Relaxed crystal structures

HfTaSe4 (P2/m), relaxed in r2SCAN+D4:
{"group": "P2/m", "cell": {"a": 6.284, "b": 3.61, "c": 6.321, "beta": 89.85}, "sites": [["Hf", "1a", 0, 0, 0], ["Ta", "1e", 0.5, 0.5, 0], ["Se", "2m", 0.3397, 0, 0.7484], ["Se", "2n", 0.1735, 0.5, 0.2542]]}

TaWSe4 (P3m1), relaxed in r2SCAN+D4:
{"group": "P3m1", "cell": {"a": 3.387, "c": 13.096}, "sites": [["Ta", "1a", 0, 0, 0], ["Se", "1b", "1/3", "2/3", 0.1281], ["Se", "1c", "2/3", "1/3", 0.872], ["W", "1b", "1/3", "2/3", 0.5007], ["Se", "1a", 0, 0, 0.3759], ["Se", "1a", 0, 0, 0.6255]]}

PtAuSe4 (P2/m), relaxed in r2SCAN+D4:
{"group": "P2/m", "cell": {"a": 7.137, "b": 3.784, "c": 4.815, "beta": 88.43}, "sites": [["Au", "1a", 0, 0, 0], ["Pt", "1e", 0.5, 0.5, 0], ["Se", "2m", 0.3869, 0, 0.6946], ["Se", "2n", 0.1769, 0.5, 0.2299]]}

LaBiSe4 (P4/nmm), relaxed in r2SCAN+D4:
{"group": "P4/nmm", "origin": 2, "cell": {"a": 4.188, "c": 17.159}, "sites": [["La", "2c", 0.25, 0.25, 0.114], ["Bi", "2c", 0.25, 0.25, 0.6082], ["Se", "2c", 0.25, 0.25, 0.9321], ["Se", "2c", 0.25, 0.25, 0.4369], ["Se", "4f", 0.75, 0.25, 0.252]]}

LaSbSe4 (P21/m), relaxed in r2SCAN+D4:
{"group": "P2_1/m", "cell": {"a": 4.259, "b": 4.134, "c": 17.149, "beta": 90.44}, "sites": [["La", "2e", 0.2516, 0.25, 0.1138], ["Sb", "2e", 0.4224, 0.25, 0.6109], ["Se", "2e", 0.2491, 0.25, 0.9321], ["Se", "2e", 0.2182, 0.25, 0.4396], ["Se", "2e", 0.7368, 0.25, 0.2529], ["Se", "2e", 0.7767, 0.25, 0.7483]]}

LaGeSe4 (P21/m), relaxed in r2SCAN+D4:
{"group": "P2_1/m", "cell": {"a": 4.046, "b": 4.013, "c": 18.224, "beta": 90.61}, "sites": [["La", "2e", 0.2554, 0.25, 0.1122], ["Ge", "2e", 0.3038, 0.25, 0.5689], ["Se", "2e", 0.247, 0.25, 0.9368], ["Se", "2e", 0.2549, 0.25, 0.4311], ["Se", "2e", 0.7613, 0.25, 0.2484], ["Se", "2e", 0.7387, 0.25, 0.7515]]}

TaWSe4 (P2/m), relaxed in r2SCAN+D4:
{"group": "P2/m", "cell": {"a": 5.902, "b": 3.415, "c": 6.441, "beta": 90.22}, "sites": [["Ta", "1a", 0, 0, 0], ["W", "1e", 0.5, 0.5, 0], ["Se", "2m", 0.3365, 0, 0.7461], ["Se", "2n", 0.17, 0.5, 0.2575]]}

TaSe2 (P-3m1), relaxed in r2SCAN+D4:
{"group": "P-3m1", "cell": {"a": 3.492, "c": 6.382}, "sites": [["Ta", "1a", 0, 0, 0], ["Se", "2d", "1/3", "2/3", 0.2557]]}

TaWSe4 (P-3m1), relaxed in r2SCAN+D4:
{"group": "P-3m1", "cell": {"a": 3.389, "c": 26.011}, "sites": [["Ta", "2c", 0, 0, 0.1244], ["W", "2d", "1/3", "2/3", 0.3742], ["Se", "2d", "1/3", "2/3", 0.94], ["Se", "2d", "1/3", "2/3", 0.1888], ["Se", "2d", "1/3", "2/3", 0.6885], ["Se", "2d", "1/3", "2/3", 0.5629]]}

TaWSe4 (P-3m1), relaxed in rVV10:
{"group": "P-3m1", "cell": {"a": 3.436, "c": 25.944}, "sites": [["Ta", "2c", 0, 0, 0.1241], ["W", "2d", "1/3", "2/3", 0.3741], ["Se", "2d", "1/3", "2/3", 0.942], ["Se", "2d", "1/3", "2/3", 0.1903], ["Se", "2d", "1/3", "2/3", 0.6902], ["Se", "2d", "1/3", "2/3", 0.5614]]}

ThPaSe4 (P2/m), no spin, relaxed in r2SCAN+D4:
{"group": "P2/m", "cell": {"a": 7.334, "b": 4.248, "c": 6.236, "beta": 90.15}, "sites": [["Th", "1a", 0, 0, 0], ["Pa", "1e", 0.5, 0.5, 0], ["Se", "2m", 0.3425, 0, 0.7587], ["Se", "2n", 0.1762, 0.5, 0.2466]]}

ThPaSe4 (P2/m), relaxed in r2SCAN+D4:
{"group": "P2/m", "cell": {"a": 7.426, "b": 4.29, "c": 6.227, "beta": 90}, "sites": [["Th", "1a", 0, 0, 0], ["Pa", "1e", 0.5, 0.5, 0], ["Se", "2m", 0.3378, 0, 0.7599], ["Se", "2n", 0.1709, 0.5, 0.2426]]}
